Relaxed structures from a DFT study of an N dangling bond (backed by two Al and one Ga) near the interface of Si3N4 on the polar faces of Al0.25Ga0.75N

They can include metastable forms and reference structures, such as a clean host or a free molecule. Learned potentials proposed many of the starting structures, and made any amorphous part.

A reaction's end (Al20Ga55H22N146Si50, charge +1), relaxed in r2SCAN:
293
Lattice="11.4786 0 0 -0.4415 11.4701 0 -0.3003 -0.2072 23.7841" pbc="T T T"
H 7.286 10.303 0.014
N 10.213 1.201 0.462
N 0.049 6.63 0.532
N 9.178 4.41 0.675
N 6.996 1.983 0.774
N 3.839 2.723 0.834
N 0.749 3.531 0.837
N 6.092 5.031 0.763
N 2.137 8.908 0.849
N 4.309 11.086 0.775
N 8.308 7.371 0.913
N 5.25 8.048 0.906
N 3.099 5.811 0.963
N 10.577 9.682 0.955
N 7.475 10.422 0.998
N 1.662 0.444 1.059
Ga 8.748 2.497 1.241
Ga 10.146 7.905 1.302
Al 9.282 10.93 1.287
Ga 6.558 0.276 1.421
Al 0.381 1.71 1.373
Ga 5.702 3.196 1.399
Ga 10.95 4.892 1.399
Ga 7.844 5.58 1.444
Al 4.778 6.279 1.449
Ga 1.781 7.065 1.379
Al 0.81 10.157 1.425
Ga 3.416 0.912 1.469
Ga 2.575 4.093 1.461
Ga 6.999 8.634 1.543
Ga 3.91 9.334 1.5
N 8.795 2.52 3.246
N 9.214 10.953 3.238
N 0.36 1.759 3.279
N 10.97 4.846 3.309
N 10.103 7.827 3.298
N 6.53 0.21 3.366
N 3.502 0.964 3.401
N 5.668 3.324 3.353
N 2.58 4.063 3.403
N 7.827 5.547 3.364
N 4.825 6.33 3.366
N 1.74 7.118 3.369
N 3.907 9.325 3.422
N 0.883 10.097 3.351
N 6.952 8.614 3.45
Ga 1.692 0.453 3.939
Ga 10.092 1.239 3.944
Ga 7.004 2.014 3.93
Ga 9.205 4.29 3.948
Al 3.045 5.836 3.93
Ga 10.543 9.65 3.89
Ga 3.913 2.766 3.996
Ga 0.806 3.527 3.97
Al 6.093 5.059 3.972
Ga -0.034 6.613 3.992
Ga 8.339 7.343 3.975
Al 5.224 8.081 4.014
Al 2.149 8.861 4.002
Ga 7.459 10.437 3.968
Ga 4.356 11.143 4.041
N 1.7 0.466 5.903
N 10.103 1.23 5.896
N 6.992 1.959 5.901
N 3.899 2.754 5.934
N 0.78 3.546 5.922
N 9.257 4.3 5.899
N 6.109 5.043 5.857
N 3.002 5.844 5.851
N -0.024 6.557 5.944
N 8.337 7.359 5.913
N 5.195 8.129 5.893
N 2.17 8.852 5.901
N 10.54 9.652 5.866
N 7.424 10.456 5.921
N 4.374 11.131 5.989
Al 6.553 0.214 6.532
Ga 8.766 2.5 6.511
Ga 5.676 3.261 6.534
Ga 2.573 4.054 6.526
Al 10.985 4.804 6.521
Ga 7.878 5.558 6.494
Ga 4.779 6.32 6.518
Al 1.724 7.096 6.494
Ga 10.118 7.878 6.521
Ga 6.981 8.643 6.501
Al 3.898 9.365 6.525
Ga 0.83 10.144 6.542
Ga 9.218 10.913 6.532
Ga 3.459 0.965 6.568
Ga 0.387 1.74 6.562
N 6.54 0.214 8.436
N 10.995 4.788 8.418
N 7.83 5.551 8.431
N 1.731 7.094 8.384
N 6.948 8.624 8.447
N 3.926 9.328 8.415
N 3.427 1.001 8.53
N 0.422 1.7 8.533
N 8.761 2.5 8.454
N 5.634 3.282 8.493
N 2.615 4.005 8.488
N 4.83 6.313 8.478
N 10.11 7.91 8.468
N 0.85 10.191 8.521
N 9.217 10.914 8.489
Ga 9.202 4.31 9.024
Al 6.111 5.031 9.046
Ga -0.037 6.603 9.021
Ga 8.319 7.359 9.007
Al 5.226 8.089 9.026
Ga 10.091 1.233 9.106
Ga 6.985 1.995 9.088
Al 3.902 2.755 9.102
Ga 0.844 3.516 9.13
Ga 3.025 5.814 9.087
Ga 2.156 8.857 9.107
Ga 7.434 10.406 9.075
Ga 4.314 11.133 9.062
Al 1.722 0.452 9.168
Ga 10.563 9.691 9.18
N 9.196 4.309 10.949
N 6.131 4.999 10.943
N -0.016 6.64 10.947
N 8.345 7.378 10.919
N 5.212 8.083 10.915
N 3.905 2.762 11.008
N 2.969 5.837 11.043
N 7.435 10.407 11.039
N 4.265 11.046 11.005
N 1.692 0.454 11.1
N 10.073 1.293 11.053
N 7.041 1.976 11.063
N 0.822 3.495 11.136
N 2.181 8.802 11.078
N 10.561 9.751 11.205
Ga 10.966 4.865 11.518
Ga 4.789 6.27 11.547
Ga 6.47 0.16 11.579
Al 8.788 2.575 11.573
Ga 5.677 3.227 11.619
Ga 7.865 5.618 11.57
Ga 10.099 7.899 11.592
Ga 6.986 8.595 11.553
Al 3.929 9.264 11.598
Ga 3.483 0.963 11.708
Al 0.354 1.706 11.654
Al 1.669 7.068 11.667
Ga 9.135 11.022 11.745
Ga 2.607 4.053 11.767
Ga 0.943 10.114 11.855
H 0.23 1.524 13.235
H 3.755 1.13 13.292
N 6.099 -0.006 13.413
N 8.934 2.943 13.382
N 10.785 5.198 13.447
N 6.974 8.282 13.444
N 8.066 5.769 13.492
N 5.005 6.105 13.454
N 1.396 7.135 13.548
N 9.988 7.809 13.489
N 4.054 8.686 13.553
N 5.58 3.137 13.733
N 2.966 4.27 13.67
N 9.024 -0.008 13.797
N 1.569 9.818 13.81
H 6.556 3.381 13.94
H -0.027 4.53 13.862
Si 9.14 4.562 13.929
H 4.257 9.622 13.944
Si 8.388 7.414 13.999
Si 5.486 7.622 14.039
Si -0.22 6.832 14.11
Si 4.581 4.649 14.219
H 0.444 2.66 14.288
Si 2.382 8.337 14.31
H 9.326 10.968 14.345
Si 5.61 1.331 14.426
Si 6.962 11.173 14.476
Si 8.837 1.715 14.556
N 0.545 3.397 15.003
N 7.258 1.375 15.137
Si 2.154 3.919 15.135
Si 0.891 10.597 15.1
N 1.526 0.801 15.365
N 10.667 10.648 15.519
N 9.194 4.322 15.6
N 3.345 2.76 15.72
N 8.455 7.849 15.707
N 4.654 0.477 15.757
N 10.092 1.838 15.76
N 5.684 7.65 15.751
N 6.584 10.173 15.784
N 4.718 4.837 15.949
N -0.387 6.787 15.863
Si 10.606 3.459 16.025
N 2.805 8.039 16.004
Si -0.107 0.807 16.122
Si 3.02 1.176 16.126
H 9.031 5.118 16.202
N 1.95 5.265 16.256
Si 7.031 8.584 16.293
Si 9.796 7.577 16.737
Si 4.371 7.929 16.746
N 1.276 10.017 16.743
Si 4.547 3.351 16.842
Si 5.267 10.87 16.766
H 6.427 2.066 16.923
Si 0.489 5.757 17.007
Si 3.447 5.402 17.057
Si -0.375 10.198 17.141
Si 2.501 9.163 17.445
N 4.235 9.582 17.367
N 11.071 4.21 17.466
N 5.694 2.361 17.576
H 6.808 6.036 17.682
N -0.148 0.318 17.847
N 2.589 1.353 17.778
N 10.282 8.912 17.769
N 9.396 6.433 17.941
N 6.84 0.121 18.024
N 4.059 6.705 17.953
N 7.073 8.764 18.006
H 1.976 0.638 18.145
N 3.493 4.003 18.05
N 0.598 6.752 18.443
H 8.744 2.141 18.485
Si 7.924 5.987 18.64
Si 7.36 10.36 18.728
Si 2.669 2.727 18.793
Si 10.057 3.885 18.904
Si 5.906 1.274 19.011
N 9.639 2.205 18.966
N 8.354 4.427 19.194
Si 10.561 6.516 19.228
N 2.121 8.841 19.178
Si 10.355 0.684 19.263
N 8.967 10.673 19.34
Si 10.089 9.293 19.462
Si 6.499 8.126 19.575
Si 4.273 6.282 19.678
N 4.973 -0.065 19.807
N 1.303 3.029 19.828
Si 1.603 7.271 19.792
N 10.932 4.978 19.928
N 3.819 2.296 19.966
N 5.421 4.903 20.009
N 2.561 5.86 20.123
N 7.495 6.857 20.095
N 4.89 7.925 20.127
N 6.397 2.479 20.225
N 9.888 7.778 20.169
N 6.633 9.758 20.17
Si 7.112 4.046 20.294
N 2.135 0.322 20.354
N -0.031 9.9 20.357
Si 1.714 10.064 20.41
Si 1.129 4.657 20.47
Si 3.767 0.737 20.649
Si 4.891 3.372 20.609
Si 4.773 9.736 20.657
Si 1.115 1.593 20.903
H -0.399 10.694 20.895
N 10.978 0.934 20.982
Si 8.689 7.364 21.325
N 0.699 7.374 21.404
H 0.15 8.232 21.37
N 3.128 9.884 21.518
Si 7.244 10.103 21.774
N 8.361 0.284 22.012
N 7.345 4.324 22.031
N 0.779 4.828 22.182
N 9.551 6.027 22.207
N 8.147 8.723 22.162
N 4.06 0.942 22.328
N 4.501 3.649 22.264
N 5.518 10.152 22.257
H 7.561 0.83 22.355
Si 9.805 1.25 22.375
N 1.651 2.275 22.406
N 10.106 3.036 22.369
H 5.462 6.139 22.386
Si -0.158 6.248 22.508
Si 8.957 4.404 22.689
Si 5.763 4.753 22.797
H 0.08 10.2 22.787
Si 4.044 10.829 22.811
Si 3.422 2.413 22.9
Si 0.359 3.35 22.898
H 0.516 10.782 23.011
H 1.896 8.683 23.611
H 7.938 7.322 23.687
H 4.982 7.904 23.67
